Relaxed structures: amorphous Zr69Hf31 oxynitride with 45% N

A learned potential made each cell by melting and quenching, and DFT then relaxed it at 0 K.

A cell of the glass, with its volume free (Hf12N28O34Zr26), relaxed in r2SCAN+rVV10:
100
Lattice="10.9157 0 0 0 10.9157 0 0 0 10.9157" pbc="T T T"
N 6.581 1.819 0.031
O 6.659 7.235 0.028
N 3.83 9.528 0.179
O 2.105 4.244 0.273
Hf 2.206 10.898 0.337
Zr 0.033 8.278 0.416
Zr 5.139 0.355 0.462
O 10.167 4.155 0.467
N 9.491 1.385 0.56
N 3.967 6.56 0.664
Zr 8.277 10.75 1.042
O 7.542 4.092 1.312
Hf 0.304 2.526 1.363
N 1.454 9.303 1.601
Zr 9.117 5.596 1.73
Hf 3.174 8.176 1.8
Zr 3.078 4.925 1.983
Zr 5.975 6.806 1.978
O 10.387 7.223 2.134
O 1.727 0.946 2.183
O 4.388 3.34 2.177
Zr 6.388 2.7 2.353
N 4.757 0.756 2.471
O 5.23 8.596 2.498
O 9.36 9.908 2.595
O 7.559 0.994 2.75
N 1.636 3.535 2.823
O 2.25 6.564 2.919
N 7.767 6.765 2.901
O 10.244 2.07 3.173
O 4.781 5.689 3.218
Zr 3.182 2.063 3.376
N 9.544 4.765 3.484
Zr 1.378 10.192 3.619
Hf 9.383 8.077 3.708
O 3.042 8.868 3.764
Zr 4.72 10.194 3.922
Hf 9.124 0.617 4.095
N 6.517 3.571 4.229
Zr 0.164 3.763 4.242
O 0.382 8.386 4.447
Hf 8.045 5.333 4.738
N 2.92 0.363 4.766
Zr 1.942 7.101 4.901
N 0.075 0.029 5.017
O 3.43 3.325 5.011
O 8.445 9.591 4.96
Hf 4.938 4.782 5.077
O 5.537 0.708 5.213
O 0.935 5.399 5.337
N 8.867 7.091 5.476
O 5.379 9.084 5.728
N 8.467 1.286 5.913
N 6.258 6.259 5.877
Zr 6.671 2.291 5.953
N 0.491 2.848 6.11
N 3.413 5.848 6.06
Zr 7.369 8.184 6.236
Zr 1.479 0.986 6.426
N 8.33 4.055 6.418
O 2.765 8.366 6.38
Zr 10 9.801 6.577
Hf 2.116 4.227 6.662
Zr 4.514 7.375 6.875
Hf 4.532 10.82 6.91
O 5.618 3.843 7.004
Zr 9.623 2.481 7.188
O 0.251 8.427 7.385
O 2.696 2.408 7.585
N 10.78 0.52 7.672
Zr 7.188 5.198 7.694
O 2.677 10.623 7.705
N 5.818 1.256 7.794
N 8.261 9.329 7.825
O 6.464 7.286 8.241
O 5.287 9.603 8.294
O 8.918 6.274 8.437
Zr 1.922 8.719 8.354
N 1.418 4.698 8.543
Hf 7.115 10.805 8.719
N 3.648 7.454 8.756
O 8.565 1.324 8.943
O 9.669 3.607 8.957
Zr 5.369 2.729 9.236
O 6.969 4.027 9.357
O 4.01 4.189 9.358
Zr 10.534 5.426 9.442
Hf 2.322 2.873 9.575
Zr 8.186 7.899 9.608
Zr 10.388 0.365 9.715
Zr 2.812 5.912 9.842
O 1.072 9.875 9.911
N 1.088 7.098 9.981
Hf 5.12 8.336 10.008
N 3.782 1.473 10.311
N 1.004 1.598 10.517
Zr 8.378 2.96 10.541
N 6.694 9.9 10.534
N 9.404 9.516 10.561
O 9.44 6.726 10.798

A cell of the glass, with its volume free (Hf12N28O34Zr26), relaxed in r2SCAN+rVV10:
100
Lattice="10.9016 0 0 0 10.9016 0 0 0 10.9016" pbc="T T T"
N 2.555 0.274 0.029
Zr 8.193 5.587 0.031
Hf 10.625 3.64 0.084
O 3.379 6.243 0.191
Zr 0.238 8.332 0.477
O 9.876 1.806 0.702
N 1.497 2.857 0.674
O 9.329 7.392 0.67
N 4.363 3.452 0.773
O 5.027 8.78 0.805
O 7.961 10.264 0.762
Hf 0.728 0.642 0.994
N 5.553 0.61 1.148
N 6.81 6.638 1.345
Zr 3.793 10.467 1.494
N 9.796 4.604 1.632
N 7.067 3.514 1.701
Hf 3.13 4.911 1.682
N 1.017 6.874 1.926
N 0.568 9.644 2.089
Zr 5.023 2.249 2.484
Zr 8.537 7.448 2.645
Zr 7.201 10.879 2.623
Zr 5.184 7.94 2.745
O 0.396 1.188 2.948
Zr 8.798 3.109 2.87
Zr 6.247 5.101 2.91
N 4.229 6.148 2.888
N 3.4 1.054 3.044
O 8.775 1.117 3.179
Zr 0.261 5.442 3.249
N 3.486 9.172 3.226
N 2.045 4.401 3.377
Zr 1.67 8.304 3.366
N 8.604 9.294 3.508
Zr 1.832 2.35 3.695
N 5.969 9.624 3.679
N 4.794 3.86 3.803
Zr 10.244 10.536 3.874
N 6.06 1.314 4.03
O 9.441 6.271 4.018
N 6.899 6.925 3.983
O 10.378 3.493 4.252
O 7.52 4.071 4.317
Hf 4.583 10.852 4.599
Zr 3.43 5.525 4.838
O 1.539 6.719 4.793
O 0.598 9.232 4.943
Zr 7.147 8.785 5.209
Hf 5.679 2.966 5.467
N 1.558 2.025 5.595
O 9.997 0.642 5.66
Zr 7.98 5.684 5.719
O 4.289 7.068 5.778
O 4.317 1.454 6.137
Hf 10.509 2.581 6.141
N 3.952 4.134 6.341
O 5.494 9.854 6.314
O 8.55 9.425 6.449
O 9.528 6.666 6.603
N 6.873 7.29 6.728
Zr 1.082 8.225 6.731
O 6.855 1.69 6.79
N 9.117 4.055 6.818
O 6.547 4.373 6.832
Hf 2.613 2.808 7.144
O 0.748 3.668 7.449
Zr 4.974 8.141 7.427
O 2.912 8.751 7.461
Hf 9.922 10.543 7.461
O 1.317 6.383 7.596
O 1.04 10.398 7.615
Zr 10.395 5.347 7.882
Zr 5.287 0.913 7.957
Zr 7.9 2.897 8.022
O 10.431 8.507 7.999
Zr 8.315 7.966 8.129
N 9.595 1.559 8.245
Hf 4.937 4.674 8.184
O 3.036 1.249 8.469
O 4.197 6.587 8.671
N 5.224 2.762 8.833
N 2.936 4.138 9.003
O 8.463 9.901 9.004
Hf 2.443 10.12 9.018
O 4.616 10.11 9.002
O 8.868 6.209 9.11
N 6.424 8.136 9.31
Hf 2.258 6.046 9.389
N 6.949 1.111 9.644
O 0.376 5.263 9.876
O 8.546 3.573 10.042
N 6.278 5.063 9.959
O 1.768 8.287 9.979
Zr 8.949 0.706 10.111
Zr 3.086 2.483 10.313
Zr 6.424 10.015 10.366
Zr 5.381 6.874 10.548
O 10.736 10.393 10.473
Hf 6.28 3.029 10.674

A cell of the glass, with its volume free (Hf11N28O34Zr27), relaxed in r2SCAN+rVV10:
100
Lattice="10.9119 0 0 0 10.9119 0 0 0 10.9119" pbc="T T T"
Zr 4.033 6.14 0.034
Zr 0.117 0.366 0.138
N 3.474 10.026 0.063
O 7.029 1.482 0.423
N 2.093 6.904 0.432
O 5.232 7.789 0.469
O 0.127 8.792 0.517
N 10.01 2.351 0.559
Hf 2.984 1.115 1.084
Zr 8.813 9.195 1.3
Zr 5.118 9.606 1.313
O 7.056 3.892 1.371
Hf 8.299 2.18 1.747
N 1.242 0.09 1.796
O 4.26 2.656 1.773
Zr 0.037 4.103 1.827
O 4.4 5.374 1.833
N 9.802 5.902 1.89
Hf 0.702 7.235 2.021
O 9.288 0.29 2.251
O 1.712 2.609 2.357
O 7.065 9.721 2.412
O 4.232 0.231 2.549
Zr 6.27 5.049 2.822
N 1.434 5.421 2.819
O 6.966 7.02 2.835
O 9.875 8.381 2.813
Hf 3.041 4.095 2.907
O 4.449 8.597 3.064
Zr 0.419 1.031 3.345
O 9.902 2.788 3.352
Hf 5.18 1.84 3.503
N 7.191 1.847 3.534
Zr 8.823 6.591 3.689
N 4.95 3.944 3.926
N 1.401 7.994 3.887
Zr 6.196 8.512 4.11
Zr 8.029 10.888 4.09
N 7.847 4.914 4.18
Zr 2.883 9.36 4.265
O 1.733 0.046 4.62
O 10.025 10.857 4.715
N 2.253 3.977 4.888
Hf 1.573 6.032 4.945
N 8.298 8.587 4.916
Zr 10.501 8.821 4.974
Zr 8.487 3.283 5.134
N 6.202 10.452 5.103
O 10.342 6.645 5.234
O 4.555 1.886 5.401
O 3.487 6.223 5.451
O 5.776 7.604 5.773
O 8.207 1.219 5.906
Zr 4.28 4.199 5.889
N 2.998 8.967 6.239
Zr 6.149 1.229 6.394
O 6.717 3.343 6.444
N 9.962 3.951 6.375
Zr 1.094 3.299 6.516
N 0.628 1.309 6.821
Hf 7.317 8.547 6.898
N 10.652 9.28 6.927
Zr 9.727 0.368 7.005
O 1.175 5.608 7.041
Zr 4.148 7.432 7.107
Zr 1.768 10.485 7.183
O 3.182 3.256 7.282
O 5.117 5.449 7.316
Zr 9.88 5.889 7.287
N 7.968 6.814 7.718
N 3.269 0.527 8.123
N 8.313 9.932 8.139
N 5.518 8.653 8.229
O 6.116 0.676 8.295
Hf 6.862 4.821 8.252
O 1.125 3.541 8.643
O 9.194 1.538 8.706
N 8.958 4.649 9.026
O 3.004 7.252 8.957
Hf 2.93 2.435 9.079
N 10.771 6.909 9.079
Hf 9.934 8.894 9.066
Zr 4.644 10.443 9.145
O 6.547 3.058 9.207
N 0.76 10.095 9.23
Zr 1.542 5.562 9.323
Zr 10.228 3.147 9.542
Hf 7.652 0.56 9.603
Zr 6.594 7.716 9.834
N 6.106 5.67 10.002
N 3.529 4.282 10.1
Zr 1.976 8.687 10.294
O 4.368 1.606 10.354
O 1.645 1.636 10.47
Zr 9.472 6.011 10.541
O 6.37 9.97 10.548
O 9.181 10.44 10.585
N 8.493 7.891 10.651
Zr 5.52 3.367 10.823
N 0.256 4.722 10.768

A cell of the glass, with its volume free (Hf12N28O34Zr26), relaxed in r2SCAN+rVV10:
100
Lattice="10.9626 0 0 0 10.9626 0 0 0 10.9626" pbc="T T T"
Zr 2.235 9.098 0.055
N 7.106 4.925 0.184
Hf 10.075 5.989 0.156
O 8.972 10.065 0.203
Zr 3.187 5.95 0.371
N 2.05 2.19 0.522
Zr 5.964 3.06 0.541
N 0.537 10.055 0.794
O 3.713 10.304 0.845
O 4.242 4.177 0.881
Zr 8.953 2.695 1.004
Hf 6.599 6.57 1.254
O 7.949 8.118 1.291
N 2.496 7.645 1.36
Zr 0.607 1.082 1.459
O 4.468 1.723 1.618
O 1.898 5.057 1.739
Hf 9.779 9.054 1.863
O 7.164 2.143 1.999
O 4.762 6.312 2.004
N 10.249 6.948 1.99
Zr 2.845 3.232 2.173
O 9.643 1.317 2.42
O 9.431 4.098 2.531
Zr 4.353 10.864 2.658
Zr 1.257 6.883 2.77
O 2.314 0.487 2.932
O 0.923 2.698 2.853
O 6.153 9.95 2.916
N 7.133 6.333 3.252
Zr 7.723 0.594 3.371
N 8.76 9.787 3.408
Hf 9.13 5.795 3.745
O 0.656 8.82 3.72
Zr 5.182 5.716 3.907
N 3.632 4.05 3.966
Hf 7.206 8.451 4
Zr 10.221 2.812 4.111
O 3.008 6.62 4.154
O 5.254 1.059 4.277
O 3.727 9.703 4.415
N 0.245 6.085 4.581
Zr 1.709 10.63 4.641
N 8.477 1.654 4.96
O 5.396 7.408 5.016
O 0.175 0.985 5.117
O 6.054 4.09 5.215
N 8.982 4.284 5.177
N 8.714 7.417 5.228
Zr 4.522 2.763 5.331
Zr 2.194 4.955 5.319
Hf 10.799 7.925 5.473
N 0.622 3.631 5.559
Zr 3.515 7.964 5.61
N 6.896 9.744 5.79
Zr 5.123 10.836 5.992
N 2.825 0.657 6.139
Hf 7.609 3.133 6.244
O 1.649 9.035 6.166
O 9.84 9.488 6.3
Hf 9.605 0.439 6.421
N 3.154 3.601 6.633
Zr 10.248 4.906 6.722
O 2.627 6.503 6.8
Zr 1.417 2.258 6.948
N 5.615 1.724 7.008
Zr 8.037 8.508 6.951
O 4.231 9.217 7.145
O 10.81 6.839 7.293
N 8.371 1.56 7.664
N 0.235 0.516 7.849
Zr 2.111 10.43 7.822
N 8.452 4.393 7.886
N 0.175 3.58 8.176
N 6.707 7.554 8.282
Hf 4.094 3.38 8.461
O 5.577 4.724 8.468
Zr 1.46 7.061 8.597
O 8.832 9.612 8.639
Zr 6.669 1.128 8.881
N 2.485 1.94 8.871
Hf 9.368 2.733 8.99
Zr 4.991 8.531 9.005
Hf 7.21 5.573 9.055
N 1.023 9.021 9.144
O 3.422 10.262 9.398
O 6.25 10.152 9.451
O 2.941 4.592 9.592
O 3.333 7.449 9.666
Zr 10.465 10.499 9.723
N 5.096 2.105 9.867
O 8.803 6.947 9.92
Zr 1.206 3.481 9.988
N 0.903 6.017 10.229
Zr 7.733 8.751 10.23
N 7.711 2.32 10.28
Hf 3.506 1.071 10.542
N 10.462 1.58 10.609
O 10.04 4.043 10.739
O 5.844 7.811 10.767

A cell of the glass, with its volume free (Hf12N28O34Zr26), relaxed in r2SCAN+rVV10:
100
Lattice="10.8546 0 0 0 10.8546 0 0 0 10.8546" pbc="T T T"
N 1.948 5.431 0.209
O 4.195 8.091 0.27
O 6.44 10.767 0.333
O 3.814 0.045 0.429
O 0.799 0.268 0.352
Hf 8.698 4.528 0.355
Zr 9.893 1.425 0.626
N 3.242 2.798 0.796
O 5.133 5.62 0.804
Zr 8.4 9.152 0.92
Zr 0.483 7.06 1.032
Zr 1.343 3.888 1.386
N 6.65 8.108 1.365
N 5.904 2.447 1.555
Hf 4.864 9.45 1.561
Zr 2.359 0.702 1.653
O 8.632 2.784 1.708
N 8.941 0.027 2.028
O 7.849 5.515 1.954
O 9.656 7.927 2.288
O 0.32 2.016 2.439
N 10.588 5.044 2.511
Zr 6.041 6.334 2.454
Zr 7.13 1.249 2.616
Zr 4.411 3.239 2.724
N 3.167 9.99 2.772
O 1.628 7.179 2.885
O 2.419 4.223 3.141
O 5.95 10.377 3.207
O 4.852 7.925 3.3
N 3.095 1.764 3.421
Hf 9.64 3.263 3.444
Zr 9.123 6.404 3.518
O 5.374 4.787 3.648
Zr 9.825 0 3.928
O 7.237 7.048 4.139
Zr 3.001 8.213 4.124
O 5.835 2.031 4.177
N 8.556 1.578 4.284
Zr 1.25 5.561 4.271
Zr 4.149 0.335 4.389
O 8.36 4.486 4.474
Zr 6.469 8.837 4.736
O 8.34 9.793 4.774
Hf 1.857 2.529 4.886
O 0.502 0.984 4.982
O 0.079 3.672 4.953
N 10.331 6.366 5.237
N 2.98 9.801 5.444
Hf 6.367 4.512 5.492
N 2.205 6.914 5.567
O 2.413 4.275 5.713
O 10.834 9.408 5.666
O 5.682 10.75 5.878
Hf 7.125 1.485 5.961
O 4.986 8.276 5.992
N 4.968 5.719 6.245
N 2.909 1.415 6.317
Zr 9.494 4.623 6.45
Hf 1.421 10.722 6.506
O 7.455 8.327 6.62
N 5.758 2.966 6.723
Zr 0.527 7.447 6.802
Zr 9 9.556 6.822
N 8.339 2.888 6.911
N 7.527 5.463 6.998
Hf 3.123 5.581 7.022
Zr 4.244 9.887 7.275
Zr 6.038 6.979 7.357
N 7.938 0.298 7.592
Zr 4.095 2.477 7.755
O 10.733 3.473 7.838
O 10.185 5.947 7.89
O 0.093 0.408 8.007
N 10.154 8.569 8.169
N 2.257 9.529 8.197
Zr 9.431 1.89 8.323
N 1.783 6.615 8.316
N 2.765 4.017 8.508
O 4.928 0.638 8.609
Zr 7.017 3.907 8.576
N 5.21 8.712 8.692
O 4.488 6.278 8.991
Zr 0.774 4.838 9.144
Zr 6.75 10.279 9.168
Hf 9.117 7.076 9.302
Hf 3.004 7.949 9.412
N 5.227 3.253 9.498
Hf 0.331 9.8 9.568
N 7.616 8.531 9.746
N 8.364 2.888 9.815
N 7.438 5.679 9.832
O 9.309 0.093 10.06
Zr 3.809 4.617 10.283
Hf 6.014 7.268 10.367
N 10.158 5.83 10.573
O 0.062 3.158 10.748
O 1.553 8.426 10.699
O 10.022 8.408 10.747
Zr 4.998 1.691 10.808

A cell of the glass, with its volume free (Hf12N28O34Zr26), relaxed in r2SCAN+rVV10:
100
Lattice="10.83 0 0 0 10.83 0 0 0 10.83" pbc="T T T"
N 10.062 5.646 0.006
N 4.46 7.234 0.052
N 7.556 10.124 0.225
O 10.4 1.021 0.265
N 2.416 0.661 0.501
O 7.527 6.855 0.501
Zr 7.084 1.484 0.621
O 7.758 3.606 0.614
Zr 0.382 10.006 0.682
O 2.259 8.995 0.818
N 5.045 1.348 0.922
O 5.395 4.94 1.022
Zr 1.175 5.158 0.979
Zr 9.595 7.261 1.365
Hf 1.178 1.955 1.565
Zr 3.848 10.223 1.632
Zr 4.316 3.16 1.669
O 5.64 8.932 1.809
Zr 4.646 6.755 2.004
N 9.794 9.267 2.098
O 3 5.557 2.236
Hf 7.136 4.785 2.317
Zr 7.749 9.831 2.283
N 7.834 0.982 2.422
N 0.433 6.496 2.389
N 0.625 3.687 2.619
O 0.79 0.311 2.653
N 2.957 2.325 2.933
N 8.629 6.261 2.9
O 3.497 8.186 3.002
N 5.791 3.373 3.387
O 8.535 3.827 3.452
N 6.05 6.238 3.488
O 4.252 10.556 3.632
Zr 10.225 5.049 3.743
Zr 2.03 6.882 3.72
O 6.759 9.061 4.014
Zr 10.617 10.01 4.007
Zr 7.994 2.033 4.183
Zr 4.662 1.556 4.426
Hf 1.756 3.319 4.418
Zr 7.798 7.124 4.542
O 0.959 8.335 4.616
Zr 4.747 8.612 4.696
O 1.412 5.312 4.805
N 9.108 8.746 4.799
N 9.342 0.633 4.922
O 6.551 0.858 4.963
Zr 5.308 4.898 4.981
N 3.891 6.57 5.175
O 3.665 3.51 5.253
O 10.514 3.498 5.26
O 9.658 6.203 5.548
O 1.49 1.703 5.634
Zr 7.724 10.035 5.785
O 7.051 5.709 6.013
O 3.575 9.264 6.201
O 0.531 10.24 6.187
N 4.188 0.952 6.328
Hf 10.519 8.174 6.325
N 6.231 8.455 6.312
Hf 10.405 1.644 6.362
O 8.456 2.662 6.373
O 5.92 3.377 6.492
Hf 2.371 0.136 6.826
Zr 9.302 4.572 6.96
Hf 2.987 6.597 7.033
Hf 4.079 2.851 7.235
O 9.112 9.211 7.365
N 1.148 7.388 7.577
N 6.946 0.07 7.656
Zr 6.734 6.904 7.691
Hf 7.01 2.159 7.82
Zr 5.079 9.577 7.782
N 3.338 4.739 7.909
N 10.787 3.566 7.998
O 9.978 0.881 8.246
N 2.459 1.93 8.317
N 8.882 6.282 8.289
N 4.381 7.469 8.251
O 2.832 10.071 8.567
O 8.27 3.654 8.696
O 5.255 2.309 8.861
O 7.017 8.567 8.877
Zr 1.784 3.776 8.962
Hf 8.421 10.218 9.016
O 6.218 5.498 9.099
Hf 10.801 6.868 9.26
O 7.982 1.421 9.605
Zr 9.879 2.406 9.595
Zr 2.929 8.28 9.819
Zr 3.703 0.986 9.851
Zr 4.31 5.453 9.87
N 1.974 6.168 10.047
Zr 8.117 5.272 10.075
N 4.67 9.866 10.087
N 10.429 8.614 10.208
O 0.684 3.271 10.711
O 3.286 3.713 10.703
Hf 6.152 8.564 10.704
